Relaxed structures: P63/mmc Co(10-10) on Fm-3m LiCl(100)

4 cells of Co(10-10) on 3 of LiCl(100), with [1-210] along [001]; the film is strained by +3.0% and −4.8% in the plane and +0.9% along its normal. The learned potential PET-MAD placed the film on the substrate, for up to three pairs of terminations. DFT then relaxed up to 6 Å on each side of the interface, with the rest of the substrate held and the rest of the film rigid, and the same atoms of each slab alone.

The interface (Cl24Co48Li24), relaxed in r2SCAN+rVV10:
96
Lattice="3.5939 3.5939 0 -7.1879 3.5939 0 0 0 44.8" pbc="T T F"
Cl -3.591 3.591 6.533
Cl 0.003 3.591 6.533
Cl -3.591 7.185 6.533
Li -1.794 1.8 6.709
Li 1.8 1.8 6.709
Li -1.794 5.394 6.709
Cl -1.797 1.794 9.14
Li -7.179 3.6 9.074
Li -3.585 3.6 9.074
Li 0.009 3.6 9.074
Cl -5.391 5.388 9.14
Cl -1.797 5.389 9.14
Cl 0 0 11.659
Li -1.797 1.797 11.659
Li 1.797 1.797 11.659
Cl -3.594 3.594 11.659
Cl 0 3.594 11.659
Li -1.797 5.391 11.659
Li 0 0 14.2
Cl -1.797 1.797 14.2
Cl 1.797 1.797 14.2
Li -3.594 3.594 14.2
Li 0 3.594 14.2
Cl -1.797 5.391 14.2
Cl 0 0 16.741
Li -1.797 1.797 16.741
Li 1.797 1.797 16.741
Cl -3.594 3.594 16.741
Cl 0 3.594 16.741
Li -1.797 5.391 16.741
Li 0 0 19.283
Cl -1.797 1.797 19.283
Cl 1.797 1.797 19.283
Li -3.594 3.594 19.283
Li 0 3.594 19.283
Cl -1.797 5.391 19.283
Li -1.757 1.759 21.762
Li 1.799 1.798 21.813
Cl -3.571 3.568 21.782
Cl -0.019 3.612 21.783
Li -1.829 5.419 21.753
Cl -3.589 7.184 21.77
Li -3.591 3.564 24.218
Li -0.011 3.583 24.23
Cl -5.385 5.387 24.212
Cl -1.771 1.765 24.316
Cl -1.812 5.396 24.31
Li -3.582 7.172 24.456
Co -1.288 1.368 26.798
Co -2.129 5.805 26.78
Co 0.561 3.119 27.025
Co -3.969 4.053 27.041
Co -3.511 1.788 27.542
Co -1.703 3.586 27.543
Co -6.237 4.448 27.525
Co -4.361 6.319 27.532
Co -0.372 2.217 28.996
Co -4.877 3.122 28.998
Co 1.466 4.055 28.991
Co -3.03 4.962 28.998
Co -2.615 2.7 29.669
Co -7.096 3.589 29.689
Co -0.792 4.475 29.671
Co -5.297 5.385 29.661
Co -1.262 1.347 31.14
Co 0.547 3.133 31.134
Co -3.955 4.04 31.135
Co -2.149 5.827 31.141
Co -3.502 1.79 31.819
Co -1.705 3.587 31.818
Co -6.199 4.484 31.818
Co -4.399 6.284 31.819
Co -0.357 2.239 33.262
Co -4.85 3.137 33.262
Co 1.439 4.036 33.262
Co -3.053 4.934 33.262
Co -2.604 2.688 33.98
Co -7.096 3.587 33.98
Co -0.807 4.485 33.98
Co -5.299 5.384 33.98
Co -1.256 1.34 35.418
Co 0.541 3.137 35.418
Co -3.951 4.036 35.418
Co -2.154 5.833 35.418
Co -3.502 1.79 36.136
Co -1.705 3.587 36.136
Co -6.198 4.485 36.136
Co -4.401 6.282 36.136
Co -0.357 2.239 37.574
Co -4.85 3.137 37.574
Co 1.439 4.036 37.574
Co -3.053 4.934 37.574
Co -2.604 2.688 38.292
Co -7.096 3.587 38.292
Co -0.807 4.485 38.292
Co -5.299 5.384 38.292

The strained slab of P63/mmc Co(10-10) alone (Co48), relaxed in r2SCAN+rVV10:
48
Lattice="3.5939 3.5939 0 -7.1879 3.5939 0 0 0 25.6" pbc="T T F"
Co -1.257 1.339 7.157
Co 0.54 3.136 7.157
Co -3.952 4.035 7.157
Co -2.155 5.832 7.157
Co -3.503 1.789 7.775
Co -1.706 3.585 7.775
Co -6.198 4.484 7.775
Co -4.402 6.281 7.775
Co -0.358 2.238 9.229
Co -4.851 3.136 9.229
Co 1.439 4.035 9.229
Co -3.054 4.933 9.229
Co -2.604 2.687 9.919
Co -7.097 3.585 9.919
Co -0.808 4.484 9.919
Co -5.3 5.383 9.919
Co -1.257 1.339 11.384
Co 0.54 3.136 11.384
Co -3.952 4.035 11.384
Co -2.155 5.832 11.384
Co -3.503 1.789 12.074
Co -1.706 3.585 12.074
Co -6.198 4.484 12.074
Co -4.402 6.281 12.074
Co -0.358 2.238 13.519
Co -4.851 3.136 13.519
Co 1.439 4.035 13.519
Co -3.054 4.933 13.519
Co -2.604 2.687 14.237
Co -7.097 3.585 14.237
Co -0.808 4.484 14.237
Co -5.3 5.383 14.237
Co -1.257 1.339 15.675
Co 0.54 3.136 15.675
Co -3.952 4.035 15.675
Co -2.155 5.832 15.675
Co -3.503 1.788 16.393
Co -1.706 3.585 16.393
Co -6.199 4.484 16.393
Co -4.402 6.281 16.393
Co -0.358 2.238 17.831
Co -4.851 3.136 17.831
Co 1.439 4.035 17.831
Co -3.054 4.933 17.831
Co -2.604 2.687 18.549
Co -7.097 3.585 18.549
Co -0.808 4.484 18.549
Co -5.3 5.383 18.549
